Relaxed crystal structures

BaNiOsO6 (P312), relaxed in r2SCAN+U:
{"group": "P312", "cell": {"a": 5.246, "c": 5.57}, "sites": [["Ba", "1a", 0, 0, 0], ["Ni", "1d", "1/3", "2/3", 0.5], ["Os", "1f", "2/3", "1/3", 0.5], ["O", "6l", 0.4041, 0.0242, 0.6913]]}

BaPb2NiO6 (P-31m), relaxed in PBE:
{"group": "P-31m", "cell": {"a": 5.668, "c": 6.347}, "sites": [["Ba", "1a", 0, 0, 0], ["Ni", "1b", 0, 0, 0.5], ["Pb", "2d", "1/3", "2/3", 0.5], ["O", "6k", 0.3128, 0, 0.3254]]}

Ba2NiCrO6 (Fm-3m), relaxed in r2SCAN+U:
{"group": "Fm-3m", "cell": {"a": 7.899}, "sites": [["Ba", "8c", 0.25, 0.25, 0.25], ["Ni", "4a", 0, 0, 0], ["Cr", "4b", 0.5, 0.5, 0.5], ["O", "24e", 0.2662, 0, 0]]}

Ba2NiTeO6 (P-3m1), relaxed in r2SCAN+U:
{"group": "P-3m1", "cell": {"a": 5.797, "c": 5.173}, "sites": [["Ba", "2d", "1/3", "2/3", 0.7491], ["Ni", "1a", 0, 0, 0], ["Te", "1b", 0, 0, 0.5], ["O", "6i", 0.1533, 0.8467, 0.2729]]}

Sr2NiTeO6 (Fm-3m), relaxed in r2SCAN+U:
{"group": "Fm-3m", "cell": {"a": 7.917}, "sites": [["Sr", "8c", 0.25, 0.25, 0.25], ["Ni", "4a", 0, 0, 0], ["Te", "4b", 0.5, 0.5, 0.5], ["O", "24e", 0.2583, 0, 0]]}

BaNiO2 (R-3m), relaxed in r2SCAN+U:
{"group": "R-3m", "cell": {"a": 3.426, "c": 16.546}, "sites": [["Ba", "3a", 0, 0, 0], ["Ni", "3b", 0, 0, 0.5], ["O", "6c", 0, 0, 0.2294]]}

BaNi2TeO6 (P-31m), relaxed in r2SCAN+U:
{"group": "P-31m", "cell": {"a": 5.213, "c": 6.604}, "sites": [["Ba", "1a", 0, 0, 0], ["Te", "1b", 0, 0, 0.5], ["Ni", "2d", "1/3", "2/3", 0.5], ["O", "6k", 0.3097, 0, 0.3369]]}

BaNi2TeO6 (P312), relaxed in r2SCAN+U:
{"group": "P312", "cell": {"a": 5.209, "c": 6.239}, "sites": [["Ba", "1c", "1/3", "2/3", 0], ["Te", "1b", 0, 0, 0.5], ["Ni", "1d", "1/3", "2/3", 0.5], ["Ni", "1f", "2/3", "1/3", 0.5], ["O", "6l", 0.3118, 0.9983, 0.3301]]}

BaNi(TeO3)2 (P-3), relaxed in r2SCAN+U:
{"group": "P-3", "cell": {"a": 5.828, "c": 6.761}, "sites": [["Ba", "1a", 0, 0, 0], ["Ni", "1b", 0, 0, 0.5], ["Te", "2d", "1/3", "2/3", 0.7824], ["O", "6g", 0.3258, 0.1206, 0.3136]]}
